Relaxed structures: Pnma SrHfO3(010) on I-42d MgGeP2(001)

1 cell of SrHfO3(010) on 1 of MgGeP2(001), with [100] along [100]; the film is strained by −0.3% and −0.6% in the plane and +0.4% along its normal. The learned potential PET-MAD placed the film on the substrate, for up to three pairs of terminations. DFT then relaxed up to 6 Å on each side of the interface, with the rest of the substrate held and the rest of the film rigid, and the same atoms of each slab alone.

The interface (7 Ge, 10 Hf, 7 Mg, 30 O, 14 P and 10 Sr atoms), relaxed in r2SCAN+rVV10:
78
Lattice="5.7457 0 0 0 5.7457 0 0 0 51.2" pbc="T T F"
P 1.785 5.027 6.502
Mg 2.581 3.058 7.793
Ge 0.434 5.415 8.145
P 4.481 4.212 9.181
P 1.267 1.479 9.285
Mg 2.942 0.008 10.529
Ge 5.731 2.866 10.643
P 4.308 1.596 11.943
P 1.465 4.161 11.894
Mg 0 0 13.243
Ge 2.873 2.873 13.243
P 1.61 1.436 14.567
P 4.136 4.309 14.567
Ge 2.873 0 15.89
Mg 0 2.873 15.89
P 4.309 1.263 17.214
P 1.436 4.483 17.214
Ge 0 0 18.537
Mg 2.873 2.873 18.537
P 1.273 1.47 19.806
P 4.465 4.303 19.898
Mg 2.823 0.059 21.169
Ge 0.022 2.83 21.19
P 4.309 1.599 22.544
P 1.302 4.287 22.493
Ge 3.16 3.328 23.583
Mg 5.221 5.351 24.037
P 1.642 2.071 24.813
Sr 2.022 4.921 26.138
O 5.198 5.39 26.086
Sr 4.826 2.2 26.201
O 2.444 1.563 26.27
O 0.577 3.35 27.894
O 3.434 3.762 27.888
Hf 5.08 5.017 28.144
Hf 2.196 2.12 28.265
O 0.969 0.487 28.521
O 3.858 0.897 28.529
O 5.005 4.604 30.228
Sr 5.226 2.101 30.258
O 2.126 2.531 30.26
Sr 2.374 5.029 30.251
O 0.98 0.482 32.008
O 3.845 0.879 31.985
Hf 2.214 2.12 32.286
Hf 5.087 4.992 32.286
O 0.58 3.357 32.588
O 3.447 3.759 32.565
O 2.319 1.735 34.331
Sr 4.943 2.149 34.33
Sr 2.072 4.967 34.33
O 5.154 5.388 34.331
O 0.577 3.354 36.076
O 3.445 3.76 36.096
Hf 2.213 2.12 36.374
Hf 5.086 4.992 36.374
O 0.979 0.482 36.653
O 3.845 0.88 36.677
Sr 5.231 2.09 38.417
O 2.107 2.505 38.418
O 5.021 4.596 38.418
Sr 2.356 5.019 38.418
O 0.98 0.482 40.183
O 3.845 0.879 40.16
Hf 2.224 2.129 40.447
Hf 5.098 4.983 40.446
O 3.43 3.776 40.734
O 0.559 3.338 40.758
O 2.279 1.755 42.496
O 5.125 5.359 42.496
Sr 5.005 2.167 42.623
Sr 2.128 4.949 42.615
O 0.71 3.481 44.257
O 3.583 3.632 44.256
Hf 2.205 2.065 44.44
Hf 5.072 5.051 44.441
O 0.894 0.569 44.685
O 3.766 0.8 44.718

The strained slab of Pnma SrHfO3(010) alone (10 Hf, 30 O and 10 Sr atoms), relaxed in r2SCAN+rVV10:
50
Lattice="5.7457 0 0 0 5.7457 0 0 0 32" pbc="T T F"
O 2.335 1.8 6.721
O 5.205 5.343 6.72
Sr 4.866 2.022 6.864
Sr 1.994 5.12 6.867
O 0.47 3.288 8.506
O 3.343 3.855 8.515
Hf 2.176 2.15 8.728
Hf 5.05 4.993 8.728
O 1.026 0.43 8.994
O 3.899 0.967 8.998
Sr 5.218 2.118 10.826
O 2.104 2.506 10.805
O 4.995 4.637 10.806
Sr 2.346 5.027 10.829
O 3.825 0.894 12.547
O 0.961 0.497 12.57
Hf 2.195 2.136 12.849
Hf 5.068 5.008 12.848
O 3.428 3.774 13.127
O 0.561 3.372 13.15
O 2.3 1.751 14.893
Sr 4.923 2.165 14.892
Sr 2.052 4.983 14.893
O 5.135 5.403 14.893
O 0.557 3.369 16.638
O 3.426 3.775 16.658
Hf 2.194 2.135 16.936
Hf 5.067 5.008 16.936
O 0.96 0.498 17.215
O 3.826 0.895 17.239
Sr 5.212 2.106 18.979
O 2.088 2.521 18.98
O 5.002 4.612 18.98
Sr 2.337 5.034 18.98
O 0.961 0.497 20.745
O 3.825 0.894 20.722
Hf 2.205 2.144 21.009
Hf 5.079 4.999 21.009
O 0.54 3.353 21.321
O 3.411 3.791 21.297
O 2.26 1.771 23.059
O 5.106 5.374 23.058
Sr 4.986 2.182 23.185
Sr 2.109 4.965 23.177
O 0.69 3.497 24.82
O 3.564 3.647 24.818
Hf 2.185 2.081 25.002
Hf 5.053 5.067 25.003
O 0.875 0.585 25.247
O 3.747 0.816 25.28

The strained slab of Pnma SrHfO3(010) alone (10 Hf, 30 O and 10 Sr atoms), relaxed in r2SCAN+rVV10:
50
Lattice="5.7457 0 0 0 5.7457 0 0 0 32" pbc="T T F"
O 2.381 5.49 6.698
O 5.252 5.629 6.737
Hf 3.735 1.196 7.002
Hf 0.869 4.18 7.002
O 2.268 2.642 7.196
O 5.141 2.734 7.194
Sr 0.8 1.301 8.827
Sr 3.678 4.077 8.818
O 3.773 0.874 8.94
O 0.937 4.503 8.941
O 2.114 2.489 10.695
O 4.989 2.886 10.67
Hf 3.762 1.259 10.995
Hf 0.889 4.119 10.996
O 5.375 0.004 11.272
O 2.499 5.377 11.294
Sr 1.022 1.223 13.019
O 3.688 1.646 13.019
O 0.773 3.737 13.019
Sr 3.897 4.151 13.018
O 5.392 0.014 14.784
O 2.511 5.363 14.761
Hf 3.753 1.25 15.062
Hf 0.88 4.122 15.062
O 2.114 2.483 15.341
O 4.992 2.885 15.364
O 3.821 0.854 17.107
Sr 0.738 1.275 17.106
Sr 3.609 4.092 17.106
O 0.986 4.506 17.107
O 2.112 2.482 18.872
O 4.989 2.888 18.852
Hf 3.753 1.25 19.15
Hf 0.88 4.122 19.15
O 5.391 0.014 19.429
O 2.512 5.362 19.453
Sr 1.031 1.231 21.172
O 3.668 1.623 21.186
O 0.776 3.748 21.186
Sr 3.903 4.137 21.174
O 5.458 0.079 22.998
O 2.584 5.292 22.996
Hf 3.739 1.264 23.275
Hf 0.863 4.106 23.273
O 2.036 2.406 23.495
O 4.909 2.965 23.498
Sr 0.676 1.134 25.144
Sr 3.547 4.237 25.141
O 3.902 0.904 25.278
O 1.031 4.465 25.278
